Relaxed point defects in Rb2Cu2ThSe4 (C2/m)

Each is one defect in a periodic cell, named by the atoms that it adds and removes. Nearby atoms may have rearranged, and its site needn't be the most stable one. Unless it was free, the lattice is the bulk crystal's, which may come from another functional.

One Cu vacancy (Cu15Rb16Se32Th8), relaxed in r2SCAN:
71
Lattice="2.6653 8.3958 -7.6901 2.6653 -8.3958 -7.6901 -7.2152 0 -23.031" pbc="T T T"
Rb -1.298 0 -34.122
Se -3.582 -2.088 -32.513
Se -3.582 2.088 -32.513
Cu -1.763 -2.096 -30.807
Cu -1.763 2.096 -30.807
Th -4.546 -4.2 -30.724
Th -4.553 0 -30.705
Th -4.546 4.2 -30.724
Cu 0.283 0 -30.636
Se -1.936 -4.196 -29.457
Se -1.936 4.196 -29.457
Se -1.935 0 -29.431
Rb -0.223 -2.117 -27.35
Rb -0.223 2.117 -27.35
Rb -3.959 -4.228 -26.4
Rb -3.959 4.228 -26.4
Rb -3.891 0 -26.259
Se -6.267 -2.114 -24.848
Se 1.322 0 -24.837
Se -6.267 2.114 -24.848
Se -2.222 -6.346 -24.336
Se -2.232 -2.241 -24.329
Se -2.232 2.241 -24.329
Se -2.222 6.346 -24.336
Cu -4.431 -2.076 -23.148
Cu -4.431 2.076 -23.148
Cu -2.367 -4.27 -22.968
Th 0.335 -2.096 -23.036
Th -7.19 0 -23.036
Th 0.335 2.096 -23.036
Cu -2.367 4.27 -22.968
Se -4.638 0 -21.795
Se -0.574 -4.23 -21.235
Se -0.411 0 -21.19
Se -0.574 4.23 -21.235
Rb -2.84 -2.05 -19.767
Rb -2.84 2.05 -19.767
Rb 0.989 -2.099 -18.725
Rb 0.989 2.099 -18.725
Se -1.305 0 -17.157
Se -1.31 -4.192 -17.148
Se -1.31 4.192 -17.148
Se 2.71 0 -16.657
Cu 0.498 -4.186 -15.453
Cu 0.506 0 -15.455
Cu 0.498 4.186 -15.453
Th -2.274 -2.095 -15.363
Th -2.274 2.095 -15.363
Cu 2.547 -2.105 -15.298
Cu 2.547 2.105 -15.298
Se 0.339 -6.286 -14.104
Se 0.339 -2.094 -14.078
Se 0.339 2.094 -14.078
Se 0.339 6.286 -14.104
Se 4.351 -2.104 -13.592
Se -3.24 0 -13.551
Se 4.351 2.104 -13.592
Rb 2.07 -4.201 -12.026
Rb 2.076 0 -12.018
Rb 2.07 4.201 -12.026
Rb -1.707 -2.094 -11.013
Rb -1.707 2.094 -11.013
Se 0.055 -4.193 -8.974
Se 0.051 0 -8.96
Se 0.055 4.193 -8.974
Cu -2.181 0 -7.762
Cu -0.111 -2.103 -7.591
Cu -0.111 2.103 -7.591
Se 1.702 -2.101 -5.888
Se 1.702 2.101 -5.888
Rb -0.6 0 -4.34
